Relaxed point defects in NaNbN2 (P2/c)

Each is one defect in a periodic cell, named by the atoms that it adds and removes. Nearby atoms may have rearranged, and its site needn't be the most stable one. Unless it was free, the lattice is the bulk crystal's, which may come from another functional.

One N vacancy (N35Na18Nb18, charge +3), loosely relaxed in r2SCAN:
71
Lattice="0 9.4591 0 7.5516 3.153 -5.2332 -2.5979 3.153 -10.4357" pbc="T T T"
Na 4.51 10.172 -14.372
Na 4.416 7.032 -14.267
Na 4.517 13.387 -14.343
N 2.349 7.176 -13.093
N 2.333 10.273 -13.141
N 2.449 13.501 -13.113
Nb 0.99 13.478 -11.946
Na 3.707 8.747 -11.766
Na 3.736 11.845 -11.758
Na 3.746 5.588 -11.749
Nb 0.871 7.201 -11.675
Nb 0.748 10.44 -11.73
N 1.452 5.458 -10.528
N 1.53 8.624 -10.526
N 1.49 11.851 -10.545
N 5.046 7.135 -10.401
N 5.069 10.274 -10.385
N 5.045 13.483 -10.384
N -0.864 7.094 -10.29
N -0.844 10.267 -10.292
Na 2.93 7.061 -9.152
Nb 5.798 8.511 -9.231
Nb -0.243 8.646 -9.212
Na 2.918 10.157 -9.162
Na 2.91 3.924 -9.132
Nb 5.911 5.399 -9.134
Nb 0.104 5.69 -8.985
Nb 5.796 11.698 -9.007
Nb 0.087 11.646 -8.942
N 0.704 3.954 -7.973
N 6.621 7.134 -7.961
N 6.629 3.953 -7.93
N 0.802 7.087 -7.946
N 0.803 10.262 -7.922
N 6.636 10.314 -7.91
N -1.662 5.437 -7.84
N 4.24 8.589 -7.79
N 4.221 11.706 -7.796
N -1.617 11.768 -7.78
N 4.24 5.486 -7.699
N -1.661 8.62 -7.745
Nb -0.913 4.079 -6.628
Nb 4.997 7.184 -6.646
Na 2.061 8.694 -6.565
Nb 5.084 4.128 -6.451
Na 2.092 5.525 -6.475
Nb 5.053 10.355 -6.499
Na 2.081 11.848 -6.522
Nb -0.928 7.241 -6.42
Nb -0.964 10.328 -6.42
N -0.126 5.471 -5.36
N -0.088 8.642 -5.355
N -0.116 2.275 -5.269
N 5.865 5.457 -5.331
N 5.769 8.631 -5.321
N 5.787 11.766 -5.303
N 3.4 10.276 -5.151
N 3.411 3.949 -5.112
N 3.39 7.123 -5.128
Nb 4.041 2.327 -4.042
Nb 4.199 8.5 -4.04
Na 1.207 3.911 -3.939
Na 1.212 7.059 -3.929
Na 1.24 10.162 -3.921
Nb 4.097 5.442 -3.79
N 2.579 2.247 -2.554
N 2.557 5.451 -2.539
N 2.574 8.677 -2.49
Na 0.424 2.509 -1.386
Na 0.39 5.539 -1.344
Na 0.383 8.63 -1.341

One N vacancy (N35Na18Nb18, charge +1), loosely relaxed in r2SCAN:
71
Lattice="0 9.4591 0 7.5516 3.153 -5.2332 -2.5979 3.153 -10.4357" pbc="T T T"
Na 4.566 10.2 -14.389
Na 4.508 7.023 -14.324
Na 4.546 13.367 -14.342
N 2.352 10.284 -13.156
N 2.387 7.156 -13.131
N 2.419 13.478 -13.112
Nb 0.655 7.197 -11.777
Nb 0.667 10.415 -11.778
Na 3.712 11.834 -11.753
Nb 0.982 13.476 -11.841
Na 3.718 5.599 -11.738
Na 3.673 8.735 -11.732
N 1.504 5.42 -10.498
N 1.55 8.593 -10.484
N 1.494 11.829 -10.55
N -0.853 7.082 -10.37
N 5.046 7.169 -10.416
N 5.06 10.282 -10.369
N 5.04 13.487 -10.367
N -0.854 10.265 -10.335
Nb 5.908 8.533 -9.275
Nb -0.031 8.628 -9.26
Na 2.931 7.06 -9.186
Na 2.921 10.171 -9.162
Na 2.922 3.911 -9.126
Nb 5.948 5.399 -9.07
Nb 5.81 11.657 -9.081
Nb 0.108 5.6 -9.012
Nb 0.052 11.647 -8.997
N 0.695 3.937 -7.99
N 6.642 3.975 -7.893
N 0.767 7.079 -7.925
N 6.611 7.119 -7.948
N 0.774 10.253 -7.944
N 6.628 10.298 -7.927
N -1.671 5.463 -7.802
N 4.192 8.617 -7.763
N 4.235 11.759 -7.765
N 4.236 5.478 -7.716
N -1.723 8.621 -7.719
N -1.64 11.792 -7.748
Nb 4.924 7.241 -6.662
Nb -0.978 4.058 -6.634
Nb -0.936 7.298 -6.557
Na 2.032 8.714 -6.556
Nb 5.023 4.094 -6.473
Na 2.071 5.526 -6.461
Nb 5.021 10.381 -6.495
Na 2.057 11.849 -6.512
Nb -0.976 10.344 -6.395
N -0.098 2.269 -5.255
N -0.099 5.42 -5.304
N 5.821 5.425 -5.27
N -0.108 8.649 -5.339
N 5.778 8.632 -5.331
N 5.803 11.769 -5.305
N 3.408 3.953 -5.108
N 3.381 7.159 -5.148
N 3.392 10.297 -5.15
Nb 4.097 2.315 -3.98
Nb 4.213 8.519 -4.032
Na 1.237 3.909 -3.93
Na 1.235 7.055 -3.947
Na 1.257 10.175 -3.893
Nb 4.301 5.426 -3.843
N 2.596 2.321 -2.51
N 2.569 5.485 -2.521
N 2.546 8.671 -2.494
Na 0.418 2.439 -1.309
Na 0.363 5.544 -1.319
Na 0.387 8.66 -1.319

One N vacancy (N35Na18Nb18, charge +2, atomic moments summing to 0.6 μB), loosely relaxed in r2SCAN:
71
Lattice="0 9.4591 0 7.5516 3.153 -5.2332 -2.5979 3.153 -10.4357" pbc="T T T"
Na 4.56 10.206 -14.378
Na 4.489 7.018 -14.304
Na 4.541 13.366 -14.341
N 2.381 7.165 -13.107
N 2.343 10.276 -13.149
N 2.425 13.485 -13.104
Nb 0.98 13.476 -11.872
Nb 0.693 7.186 -11.784
Nb 0.697 10.432 -11.761
Na 3.717 5.598 -11.737
Na 3.681 8.736 -11.73
Na 3.713 11.837 -11.749
N 1.494 11.833 -10.551
N 1.484 5.429 -10.508
N 1.528 8.606 -10.502
N 5.048 7.16 -10.41
N 5.069 10.28 -10.368
N 5.039 13.488 -10.37
N -0.848 7.11 -10.342
N -0.845 10.263 -10.321
Nb 5.889 8.526 -9.266
Nb -0.055 8.638 -9.265
Na 2.928 7.059 -9.185
Na 2.924 10.172 -9.158
Na 2.918 3.917 -9.128
Nb 5.952 5.403 -9.088
Nb 5.813 11.674 -9.059
Nb 0.107 5.604 -9.009
Nb 0.054 11.651 -8.979
N 0.702 3.94 -7.978
N 6.638 3.965 -7.902
N 0.764 7.077 -7.943
N 6.613 7.117 -7.948
N 0.789 10.266 -7.946
N 6.634 10.304 -7.918
N -1.665 5.458 -7.81
N 4.202 8.615 -7.768
N 4.235 11.745 -7.772
N -1.634 11.788 -7.759
N 4.233 5.478 -7.708
N -1.698 8.635 -7.707
Nb 4.933 7.231 -6.663
Nb -0.961 4.066 -6.627
Na 2.032 8.707 -6.563
Nb 5.034 4.108 -6.477
Na 2.072 5.525 -6.462
Nb -0.944 7.292 -6.522
Nb 5.035 10.368 -6.51
Na 2.059 11.847 -6.514
Nb -0.995 10.335 -6.408
N -0.108 2.267 -5.256
N -0.107 5.425 -5.312
N 5.821 5.427 -5.271
N -0.106 8.647 -5.342
N 5.77 8.624 -5.328
N 5.793 11.759 -5.299
N 3.383 7.153 -5.15
N 3.415 3.947 -5.106
N 3.397 10.288 -5.146
Nb 4.084 2.319 -4.018
Nb 4.2 8.509 -4.039
Na 1.235 3.909 -3.937
Na 1.234 7.05 -3.942
Na 1.247 10.172 -3.908
Nb 4.278 5.429 -3.824
N 2.594 2.308 -2.52
N 2.566 5.462 -2.531
N 2.557 8.677 -2.499
Na 0.41 2.456 -1.313
Na 0.375 5.545 -1.323
Na 0.387 8.656 -1.32

One Na vacancy (N36Na17Nb18, charge -1), loosely relaxed in r2SCAN:
71
Lattice="0 9.4591 0 7.5516 3.153 -5.2332 -2.5979 3.153 -10.4357" pbc="T T T"
Na 4.54 10.125 -14.36
Na 4.544 13.428 -14.359
N 2.335 7.152 -13.122
N 2.374 10.295 -13.148
N 2.394 13.472 -13.149
Na 3.755 5.622 -11.846
Na 3.729 8.687 -11.815
Na 3.724 11.88 -11.772
Nb 0.791 13.574 -11.751
Nb 0.743 7.247 -11.743
Nb 0.775 10.422 -11.744
N 1.564 5.473 -10.526
N 1.54 8.615 -10.53
N 1.567 11.755 -10.524
N -0.797 3.99 -10.365
N 5.053 7.147 -10.38
N -0.85 10.316 -10.354
N 5.049 10.298 -10.381
N 5.058 13.451 -10.367
N -0.857 7.143 -10.349
Na 2.885 3.889 -9.152
Na 2.885 7.032 -9.154
Nb 5.848 8.499 -9.152
Na 2.878 10.181 -9.16
Nb 5.824 11.655 -9.154
Nb -0.091 5.344 -9.14
Nb 5.826 5.34 -9.129
Nb -0.058 8.51 -9.118
Nb -0.097 11.686 -9.131
N 0.733 4.007 -7.906
N 6.628 3.993 -7.906
N 0.742 7.171 -7.899
N 6.63 7.152 -7.917
N 0.734 10.303 -7.913
N 6.621 10.305 -7.919
N 4.221 5.448 -7.772
N 4.213 8.611 -7.778
N 4.205 11.745 -7.794
N -1.641 5.49 -7.731
N -1.669 8.607 -7.747
N -1.621 11.76 -7.717
Nb 4.982 10.402 -6.563
Nb -0.902 4.111 -6.542
Nb 5.034 4.113 -6.498
Na 2.066 5.572 -6.522
Nb -0.88 7.245 -6.525
Nb 5.012 7.259 -6.536
Na 2.065 8.73 -6.53
Nb -0.835 10.407 -6.495
Na 2.068 11.888 -6.531
N -0.079 2.301 -5.276
N -0.092 5.453 -5.283
N 5.767 5.504 -5.338
N -0.089 8.604 -5.291
N 5.797 8.619 -5.318
N 5.763 11.765 -5.346
N 3.383 7.174 -5.165
N 3.402 3.997 -5.148
N 3.385 10.3 -5.146
Nb 4.223 2.218 -3.956
Na 1.242 3.875 -3.91
Nb 4.207 5.348 -3.898
Na 1.236 7.041 -3.905
Nb 4.169 8.511 -3.944
Na 1.241 10.189 -3.896
N 2.574 2.294 -2.535
N 2.563 5.459 -2.543
N 2.581 8.614 -2.545
Na 0.398 2.38 -1.251
Na 0.404 5.582 -1.297
Na 0.385 8.773 -1.226

One Nb vacancy (N36Na18Nb17, charge -5), loosely relaxed in r2SCAN:
71
Lattice="0 9.4591 0 7.5516 3.153 -5.2332 -2.5979 3.153 -10.4357" pbc="T T T"
Na 4.605 7.133 -14.383
Na 4.619 10.166 -14.353
Na 4.571 13.357 -14.4
N 2.48 7.149 -13.187
N 2.386 13.396 -13.191
N 2.446 10.289 -13.13
Na 3.752 5.564 -11.834
Na 3.679 8.701 -11.673
Na 3.71 11.869 -11.748
Nb 0.74 13.61 -11.684
Nb 0.701 7.143 -11.62
Nb 0.652 10.34 -11.625
N 1.673 5.528 -10.734
N -0.875 3.817 -10.461
N -0.857 7.271 -10.453
N 1.567 8.643 -10.51
N 1.56 11.79 -10.501
N -0.844 10.27 -10.386
N 4.971 10.323 -10.369
N 4.998 13.418 -10.353
N 5.027 7.077 -10.289
Nb 5.834 5.382 -9.288
Nb 5.85 11.668 -9.322
Na 2.816 3.959 -9.151
Nb -0.071 12.059 -9.186
Na 2.832 7.011 -9.122
Nb -0.041 8.526 -9.097
Nb 5.839 8.462 -9.059
Na 2.846 10.224 -9.128
N 6.621 4.025 -7.894
N 6.682 7.156 -7.937
N 0.721 10.233 -7.883
N 6.611 10.287 -7.942
N 0.733 3.813 -7.824
N 4.172 5.45 -7.759
N 0.739 7.262 -7.806
N -1.683 8.646 -7.757
N -1.698 11.789 -7.764
N 4.231 8.646 -7.747
N 4.178 11.794 -7.745
N -1.787 5.521 -7.542
Nb -0.792 10.354 -6.675
Nb -0.821 4.11 -6.623
Nb 5.052 4.141 -6.636
Na 2.043 5.539 -6.565
Nb -0.864 7.092 -6.63
Nb 4.988 10.422 -6.644
Na 2.074 8.733 -6.468
Na 2.062 11.847 -6.509
Nb 4.987 7.238 -6.358
N 5.821 5.513 -5.354
N -0.091 2.254 -5.271
N -0.082 5.479 -5.322
N -0.101 8.624 -5.26
N 5.846 8.595 -5.287
N 5.814 11.741 -5.313
N 3.395 7.179 -5.173
N 3.381 10.337 -5.176
N 3.394 3.968 -5.103
Nb 4.208 2.215 -4.019
Na 1.252 7.031 -3.95
Na 1.246 3.884 -3.92
Na 1.227 10.198 -3.886
Nb 4.178 5.302 -3.829
Nb 4.229 8.528 -3.746
N 2.599 5.484 -2.555
N 2.562 8.551 -2.579
N 2.555 2.333 -2.521
Na 0.388 8.68 -1.364
Na 0.437 2.413 -1.269
Na 0.409 5.583 -1.333

One interstitial N atom (N37Na18Nb18, charge +1), loosely relaxed in r2SCAN:
73
Lattice="0 9.4591 0 7.5516 3.153 -5.2332 -2.5979 3.153 -10.4357" pbc="T T T"
Na 4.57 10.097 -14.431
Na 4.534 13.367 -14.346
Na 4.358 6.94 -14.229
N 2.377 10.281 -13.17
N 2.36 7.187 -13.116
N 2.421 13.495 -13.095
Nb 0.97 13.499 -11.908
Na 3.732 5.6 -11.751
Na 3.725 8.755 -11.754
Na 3.747 11.836 -11.771
Nb 0.844 7.249 -11.673
Nb 0.747 10.426 -11.678
N 1.504 5.517 -10.531
N 1.59 8.636 -10.519
N 1.569 11.807 -10.521
N 5.03 7.136 -10.356
N -0.839 7.258 -10.39
N 5.068 10.292 -10.36
N 5.028 13.485 -10.399
N -0.998 3.786 -10.317
N -0.788 10.278 -10.304
N -1.589 4.855 -10.146
Nb 5.8 5.403 -9.183
Nb 5.77 8.545 -9.208
Na 2.893 3.904 -9.127
Nb 0.046 5.521 -9.064
Na 2.88 7.063 -9.114
Nb -0.162 8.563 -9.142
Na 2.912 10.178 -9.14
Nb 0.06 11.66 -8.981
Nb 5.804 11.686 -9.033
N 6.584 3.991 -7.925
N 0.739 7.104 -7.924
N 6.593 7.19 -7.931
N 0.792 10.297 -7.869
N 6.632 10.337 -7.896
N 0.753 3.965 -7.841
N 4.209 8.616 -7.778
N 4.217 11.744 -7.783
N -1.618 11.769 -7.76
N -1.665 5.456 -7.697
N 4.196 5.488 -7.742
N -1.664 8.628 -7.732
Nb -0.845 4.089 -6.572
Nb 5.019 7.231 -6.616
Na 2.068 8.704 -6.559
Nb 5.033 4.145 -6.505
Na 2.063 5.573 -6.478
Nb -0.873 7.245 -6.45
Nb 5.028 10.391 -6.479
Na 2.067 11.868 -6.522
Nb -0.914 10.354 -6.443
N -0.114 5.496 -5.291
N 5.738 5.505 -5.347
N -0.088 8.651 -5.32
N 5.769 8.652 -5.326
N 5.771 11.78 -5.291
N -0.121 2.287 -5.247
N 3.38 10.306 -5.163
N 3.369 3.954 -5.102
N 3.364 7.172 -5.115
Nb 4.013 2.345 -4.039
Nb 4.193 8.496 -3.981
Na 1.204 3.964 -3.932
Na 1.219 7.072 -3.896
Na 1.224 10.165 -3.908
Nb 4.142 5.439 -3.809
N 2.582 2.263 -2.551
N 2.569 5.486 -2.532
N 2.603 8.677 -2.48
Na 0.371 2.548 -1.595
Na 0.41 5.597 -1.317
Na 0.381 8.678 -1.304

One interstitial N atom (N37Na18Nb18, charge +3), loosely relaxed in r2SCAN:
73
Lattice="0 9.4591 0 7.5516 3.153 -5.2332 -2.5979 3.153 -10.4357" pbc="T T T"
Na 4.52 10.193 -14.414
Na 4.499 13.307 -14.371
Na 4.235 6.614 -14.167
N 2.341 10.304 -13.169
N 2.339 7.205 -13.107
N 2.391 13.537 -13.114
Nb 0.939 13.509 -11.923
Na 3.735 8.761 -11.808
Nb 0.749 10.429 -11.779
Na 3.737 11.845 -11.772
Na 3.716 5.572 -11.681
Nb 0.781 7.29 -11.713
N 1.583 5.482 -10.512
N 5.074 7.178 -10.454
N 1.556 8.651 -10.525
N 1.499 11.848 -10.538
N -0.822 7.213 -10.374
N 5.096 10.288 -10.391
N 5.076 13.444 -10.352
N -0.834 10.301 -10.321
N -1.101 4.058 -10.013
N -1.856 4.984 -9.412
Na 2.947 7.126 -9.191
Nb -0.157 8.589 -9.191
Nb 5.786 8.559 -9.246
Na 2.882 10.186 -9.161
Na 2.95 3.856 -9.137
Nb 5.815 5.357 -9.101
Nb 0.004 11.679 -9.099
Nb 5.745 11.722 -9.056
Nb 0.356 5.501 -8.995
N -1.741 5.192 -8.078
N 6.612 7.172 -7.953
N 0.854 3.992 -7.865
N 6.619 3.987 -7.934
N 0.765 7.108 -7.925
N 0.733 10.326 -7.901
N 6.628 10.337 -7.9
N 4.245 5.492 -7.781
N 4.225 8.61 -7.821
N 4.214 11.722 -7.811
N -1.642 8.635 -7.721
N -1.667 11.75 -7.733
Nb 5.03 7.23 -6.667
Na 2.086 8.745 -6.59
Nb -0.936 10.358 -6.572
Na 2.092 11.842 -6.578
Nb 5.101 10.357 -6.536
Nb -0.767 3.92 -6.444
Nb 5.028 4.098 -6.446
Na 2.127 5.576 -6.44
Nb -0.799 7.307 -6.393
N -0.089 2.375 -5.36
N -0.122 5.499 -5.384
N 5.743 11.794 -5.351
N 5.728 5.491 -5.333
N -0.038 8.631 -5.325
N 5.758 8.651 -5.35
N 3.361 7.178 -5.152
N 3.363 10.288 -5.157
N 3.382 3.963 -5.129
Nb 4.134 8.527 -4.055
Nb 3.958 2.315 -4.045
Na 1.214 3.952 -3.884
Na 1.222 7.084 -3.888
Na 1.193 10.202 -3.931
Nb 4.216 5.444 -3.827
N 2.562 2.296 -2.542
N 2.566 5.511 -2.522
N 2.576 8.694 -2.502
Na 0.42 2.434 -1.271
Na 0.408 5.581 -1.335
Na 0.416 8.771 -1.281

One interstitial N atom (N37Na18Nb18, charge -1), loosely relaxed in r2SCAN:
73
Lattice="0 9.4591 0 7.5516 3.153 -5.2332 -2.5979 3.153 -10.4357" pbc="T T T"
Na 4.504 7.06 -14.369
Na 4.528 10.211 -14.383
Na 4.565 13.369 -14.335
N 2.367 7.171 -13.138
N 2.403 10.327 -13.141
N 2.352 13.47 -13.092
Na 3.688 5.568 -11.753
Nb 0.742 7.279 -11.833
Na 3.728 8.715 -11.785
Na 3.718 11.878 -11.731
Nb 0.67 13.567 -11.68
Nb 0.814 10.348 -11.616
N -1.276 4.666 -10.75
N 1.586 8.626 -10.552
N 1.504 5.39 -10.493
N -0.868 7.248 -10.361
N 5.057 10.304 -10.357
N 1.655 11.708 -10.445
N 5.003 13.454 -10.375
N 4.987 7.124 -10.349
N -0.752 10.259 -10.309
N -0.808 3.603 -10.14
Nb 5.739 5.372 -9.259
Na 2.829 7.035 -9.153
Nb 5.722 8.525 -9.191
Na 2.866 3.898 -9.12
Nb -0.178 5.488 -9.109
Nb -0.09 8.513 -9.115
Na 2.918 10.179 -9.092
Nb 0.099 11.72 -9.06
Nb 5.839 11.702 -9.015
N 6.585 4.003 -7.961
N 0.71 7.071 -7.935
N 6.567 7.26 -7.923
N 6.632 10.353 -7.87
N 0.77 3.935 -7.784
N -1.685 5.384 -7.802
N 4.183 5.484 -7.776
N 4.173 8.624 -7.766
N 0.773 10.252 -7.8
N -1.656 8.636 -7.711
N -1.683 11.739 -7.694
N 4.225 11.793 -7.728
Nb 4.967 4.14 -6.593
Nb -0.877 10.36 -6.592
Nb -0.768 4.024 -6.538
Na 2.052 5.598 -6.531
Nb 5.018 7.324 -6.538
Na 2.071 8.708 -6.497
Na 2.096 11.854 -6.464
Nb -0.87 7.237 -6.395
Nb 5.034 10.435 -6.398
N -0.132 2.338 -5.283
N -0.136 5.495 -5.303
N 5.769 5.513 -5.332
N -0.082 8.587 -5.267
N 5.795 8.672 -5.319
N 5.826 11.806 -5.285
N 3.388 4.059 -5.176
N 3.374 7.166 -5.096
N 3.399 10.334 -5.125
Na 1.225 3.97 -3.967
Nb 4.201 5.418 -4.016
Na 1.226 7.055 -3.859
Na 1.214 10.23 -3.916
Nb 4.169 2.226 -3.821
Nb 4.126 8.525 -3.819
N 2.569 2.432 -2.614
N 2.553 5.492 -2.519
N 2.571 8.64 -2.471
Na 0.276 2.677 -1.629
Na 0.405 5.645 -1.293
Na 0.4 8.754 -1.293

One interstitial N atom (N37Na18Nb18, charge -3), loosely relaxed in r2SCAN:
73
Lattice="0 9.4591 0 7.5516 3.153 -5.2332 -2.5979 3.153 -10.4357" pbc="T T T"
Na 4.498 7.064 -14.36
Na 4.547 10.194 -14.369
Na 4.562 13.368 -14.343
N 2.379 7.168 -13.147
N 2.424 10.352 -13.114
N 2.379 13.468 -13.099
Nb 0.753 7.273 -11.829
Na 3.726 8.713 -11.77
Na 3.678 5.557 -11.744
Na 3.725 11.881 -11.727
Nb 0.651 13.53 -11.656
Nb 0.817 10.33 -11.588
N -1.269 4.67 -10.763
N 1.601 8.648 -10.554
N 1.552 5.438 -10.487
N 1.653 11.749 -10.456
N -0.883 7.233 -10.366
N 5.03 10.304 -10.363
N 4.997 13.436 -10.371
N 4.988 7.117 -10.338
N -0.785 10.24 -10.316
N -0.888 3.576 -10.145
Nb 5.733 5.383 -9.264
Nb -0.118 5.458 -9.168
Na 2.86 3.897 -9.126
Na 2.834 7.045 -9.145
Nb -0.098 8.507 -9.106
Nb 5.73 8.524 -9.149
Na 2.91 10.2 -9.089
Nb 0.053 11.72 -9.064
Nb 5.871 11.681 -9.102
N 6.6 4.026 -7.949
N 0.741 7.105 -7.929
N 6.578 7.261 -7.925
N 6.628 10.343 -7.89
N 0.774 3.96 -7.809
N -1.697 5.416 -7.752
N 4.173 5.46 -7.794
N 4.176 8.626 -7.754
N 0.78 10.262 -7.804
N -1.665 8.615 -7.723
N -1.701 11.73 -7.682
N 4.208 11.807 -7.714
Nb -0.808 4.052 -6.566
Nb 4.998 4.125 -6.639
Nb -0.855 10.368 -6.571
Na 2.056 5.59 -6.548
Nb 5.018 7.33 -6.472
Na 2.068 8.705 -6.488
Na 2.082 11.873 -6.463
Nb -0.871 7.186 -6.443
Nb 5.005 10.464 -6.433
N -0.116 2.324 -5.271
N -0.103 5.503 -5.315
N 5.77 5.536 -5.333
N -0.081 8.591 -5.256
N 5.816 8.669 -5.308
N 5.832 11.815 -5.302
N 3.363 4.05 -5.164
N 3.374 7.159 -5.099
N 3.389 10.33 -5.121
Na 1.222 3.964 -3.971
Nb 4.183 5.398 -4.037
Na 1.234 7.054 -3.872
Na 1.215 10.231 -3.905
Nb 4.169 2.223 -3.817
Nb 4.137 8.536 -3.767
N 2.566 2.416 -2.598
N 2.554 5.488 -2.513
N 2.553 8.631 -2.468
Na 0.279 2.696 -1.618
Na 0.41 5.645 -1.289
Na 0.395 8.735 -1.313

One interstitial N atom (N37Na18Nb18, charge +2, atomic moments summing to 0.7 μB), loosely relaxed in r2SCAN:
73
Lattice="0 9.4591 0 7.5516 3.153 -5.2332 -2.5979 3.153 -10.4357" pbc="T T T"
Na 4.568 10.115 -14.417
Na 4.527 13.373 -14.35
Na 4.348 6.928 -14.215
N 2.372 10.287 -13.157
N 2.352 7.188 -13.101
N 2.433 13.497 -13.106
Nb 0.971 13.49 -11.924
Na 3.711 8.763 -11.754
Na 3.74 11.849 -11.766
Na 3.714 5.597 -11.726
Nb 0.819 7.262 -11.67
Nb 0.769 10.434 -11.695
N -1.14 3.713 -10.475
N 1.478 5.486 -10.506
N 1.578 8.64 -10.526
N 1.551 11.832 -10.526
N 5.039 7.153 -10.383
N -0.845 7.252 -10.366
N 5.053 10.3 -10.369
N 5.028 13.499 -10.386
N -0.796 10.284 -10.298
N -1.533 4.769 -10.119
Nb 5.862 5.408 -9.157
Nb 5.805 8.55 -9.194
Nb -0.198 8.629 -9.166
Na 2.915 3.915 -9.127
Na 2.923 7.085 -9.144
Na 2.91 10.175 -9.138
Nb 0.167 5.626 -8.966
Nb 0.082 11.652 -8.956
Nb 5.786 11.704 -9.025
N 0.731 3.987 -7.927
N 6.599 3.977 -7.927
N 0.779 7.134 -7.924
N 6.596 7.172 -7.942
N 0.804 10.301 -7.874
N 6.614 10.311 -7.923
N 4.214 8.603 -7.786
N 4.216 11.739 -7.783
N -1.663 5.487 -7.706
N 4.213 5.491 -7.723
N -1.658 8.643 -7.726
N -1.608 11.783 -7.746
Nb -0.941 4.099 -6.573
Nb 4.982 7.215 -6.621
Na 2.061 8.715 -6.554
Nb 5.045 4.136 -6.482
Na 2.079 5.557 -6.454
Nb 5.023 10.375 -6.468
Na 2.066 11.885 -6.513
Nb -0.928 7.251 -6.413
Nb -0.937 10.353 -6.406
N -0.118 5.491 -5.315
N 5.772 5.485 -5.328
N 5.77 8.646 -5.328
N -0.09 8.653 -5.323
N 5.775 11.768 -5.3
N -0.111 2.29 -5.235
N 3.381 10.303 -5.152
N 3.385 3.963 -5.1
N 3.372 7.162 -5.125
Nb 4.013 2.343 -4.028
Nb 4.201 8.495 -4.002
Na 1.209 3.961 -3.937
Na 1.227 7.064 -3.917
Na 1.231 10.16 -3.908
Nb 4.159 5.44 -3.799
N 2.582 2.266 -2.554
N 2.567 5.481 -2.527
N 2.606 8.666 -2.49
Na 0.386 2.559 -1.548
Na 0.366 8.58 -1.385
Na 0.401 5.58 -1.323

One interstitial N atom (N37Na18Nb18, charge +4, atomic moments summing to 0.7 μB), loosely relaxed in r2SCAN:
73
Lattice="0 9.4591 0 7.5516 3.153 -5.2332 -2.5979 3.153 -10.4357" pbc="T T T"
Na 4.508 10.255 -14.42
Na 4.509 13.298 -14.385
Na 4.21 6.541 -14.122
N 2.346 10.303 -13.176
N 2.333 7.221 -13.096
N 2.418 13.53 -13.13
Nb 0.963 13.494 -11.95
Nb 0.78 7.301 -11.784
Na 3.723 8.762 -11.795
Na 3.734 11.818 -11.773
Na 3.723 5.581 -11.654
Nb 0.753 10.431 -11.721
N 1.541 8.694 -10.554
N 1.629 5.485 -10.499
N 1.493 11.864 -10.535
N 5.071 7.173 -10.44
N 5.119 10.286 -10.389
N 5.08 13.444 -10.36
N -0.788 7.135 -10.306
N -0.84 10.278 -10.314
N -1.268 4.06 -10.042
N -1.857 4.925 -9.313
Nb 5.791 8.571 -9.29
Na 2.952 7.148 -9.194
Nb -0.141 8.646 -9.218
Na 2.898 10.191 -9.175
Na 2.94 3.877 -9.137
Nb 0.334 5.632 -9.111
Nb 5.818 5.39 -9.047
Nb 0.045 11.694 -9.015
Nb 5.748 11.733 -9.028
N -1.889 5.201 -8.069
N 0.695 3.988 -7.952
N 6.605 7.141 -7.964
N 6.627 3.985 -7.931
N 0.806 7.104 -7.937
N 0.763 10.314 -7.932
N 6.632 10.344 -7.892
N 4.251 5.492 -7.772
N 4.228 8.62 -7.813
N 4.214 11.728 -7.819
N -1.62 8.64 -7.704
N -1.652 11.742 -7.71
Nb 5.015 7.241 -6.676
Na 2.092 8.749 -6.595
Na 2.1 11.836 -6.59
Na 2.122 5.558 -6.478
Nb -1.019 10.299 -6.524
Nb 5.108 10.33 -6.537
Nb -0.747 3.854 -6.423
Nb 5.055 4.075 -6.424
Nb -0.764 7.296 -6.38
N -0.073 2.374 -5.354
N -0.114 5.493 -5.387
N 5.757 8.655 -5.361
N 5.739 11.791 -5.351
N 5.77 5.471 -5.312
N -0.015 8.643 -5.337
N 3.356 10.295 -5.157
N 3.395 3.97 -5.144
N 3.372 7.157 -5.142
Nb 3.96 2.32 -4.076
Nb 4.128 8.522 -4.037
Na 1.216 3.958 -3.891
Nb 4.243 5.485 -3.851
Na 1.238 7.084 -3.868
Na 1.199 10.208 -3.927
N 2.588 2.317 -2.527
N 2.555 5.497 -2.532
N 2.601 8.713 -2.504
Na 0.405 5.569 -1.351
Na 0.427 2.454 -1.321
Na 0.424 8.751 -1.279
